Relaxed crystal structures

Ag6SbAsS6 (R3), relaxed in r2SCAN:
{"group": "R3", "cell": {"a": 10.874, "c": 9.146}, "sites": [["Ag", "9b", 0.0258, 0.6114, 0], ["Ag", "9b", 0.045, 0.4036, 0.4693], ["Sb", "3a", 0, 0, 0.1147], ["As", "3a", 0, 0, 0.6003], ["S", "9b", 0.2136, 0.1027, 0.4815], ["S", "9b", 0.21, 0.7704, 0.6469]]}

RbBa2SbS5 (I4/mcm), relaxed in r2SCAN:
{"group": "I4/mcm", "cell": {"a": 8.657, "c": 14.514}, "sites": [["Rb", "4a", 0, 0, 0.25], ["Ba", "8h", 0.6678, 0.1678, 0], ["Sb", "4b", 0, 0.5, 0.25], ["S", "4c", 0, 0, 0], ["S", "16l", 0.1437, 0.6437, 0.1455]]}

Na7SbS6 (R3), relaxed in r2SCAN:
{"group": "R3", "cell": {"a": 8.063, "c": 18.536}, "sites": [["Na", "9b", 0.5597, 0.8727, 0.2967], ["Na", "9b", 0.3824, 0.0375, 0.1507], ["Na", "3a", 0, 0, 0.3752], ["Sb", "3a", 0, 0, 0.0194], ["S", "3a", 0, 0, 0.1441], ["S", "9b", 0.6941, 0.7903, 0.9711], ["S", "3a", 0, 0, 0.516], ["S", "3a", 0, 0, 0.7441]]}

K7SbS6 (R3), relaxed in r2SCAN:
{"group": "R3", "cell": {"a": 9.229, "c": 18.981}, "sites": [["K", "9b", 0.563, 0.8919, 0.297], ["K", "9b", 0.3733, 0.0352, 0.1495], ["K", "3a", 0, 0, 0.3555], ["Sb", "3a", 0, 0, 0.0312], ["S", "3a", 0, 0, 0.1547], ["S", "9b", 0.7341, 0.7998, 0.9883], ["S", "3a", 0, 0, 0.5104], ["S", "3a", 0, 0, 0.7471]]}

Li7SbS6 (R3), relaxed in r2SCAN:
{"group": "R3", "cell": {"a": 7.287, "c": 17.287}, "sites": [["Li", "9b", 0.5737, 0.8076, 0.297], ["Li", "9b", 0.3879, 0.0442, 0.1552], ["Li", "3a", 0, 0, 0.3822], ["Sb", "3a", 0, 0, 0.012], ["S", "3a", 0, 0, 0.1439], ["S", "9b", 0.6586, 0.8154, 0.9586], ["S", "3a", 0, 0, 0.5178], ["S", "3a", 0, 0, 0.7414]]}

Na6SrSb2S9 (R-3), relaxed in r2SCAN:
{"group": "R-3", "cell": {"a": 8.558, "c": 21.236}, "sites": [["Na", "18f", 0.7242, 0.768, 0.0712], ["Sr", "3b", 0, 0, 0.5], ["Sb", "6c", 0, 0, 0.2447], ["S", "3a", 0, 0, 0], ["S", "6c", 0, 0, 0.3548], ["S", "18f", 0.7199, 0.7676, 0.2098]]}

Na8Sb2S9 (P-3m1), relaxed in r2SCAN:
{"group": "P-3m1", "cell": {"a": 7.769, "c": 10.72}, "sites": [["Na", "2d", "1/3", "2/3", 0.4779], ["Na", "6i", 0.1643, 0.8357, 0.1437], ["Sb", "2d", "1/3", "2/3", 0.7788], ["S", "1a", 0, 0, 0], ["S", "2d", "1/3", "2/3", 0.994], ["S", "6i", 0.4945, 0.5055, 0.6969]]}

K8Sb2S9 (P-3m1), relaxed in r2SCAN:
{"group": "P-3m1", "cell": {"a": 8.407, "c": 11.898}, "sites": [["K", "2d", "1/3", "2/3", 0.4714], ["K", "6i", 0.1688, 0.8312, 0.1422], ["Sb", "2d", "1/3", "2/3", 0.7662], ["S", "1a", 0, 0, 0], ["S", "2d", "1/3", "2/3", 0.9618], ["S", "6i", 0.4829, 0.5171, 0.693]]}

Rb6Na2Sb2S9 (P-3m1), relaxed in r2SCAN:
{"group": "P-3m1", "cell": {"a": 8.497, "c": 11.89}, "sites": [["Na", "2d", "1/3", "2/3", 0.4832], ["Rb", "6i", 0.1717, 0.8283, 0.1511], ["Sb", "2d", "1/3", "2/3", 0.7481], ["S", "1a", 0, 0, 0], ["S", "2d", "1/3", "2/3", 0.9446], ["S", "6i", 0.4794, 0.5206, 0.6697]]}
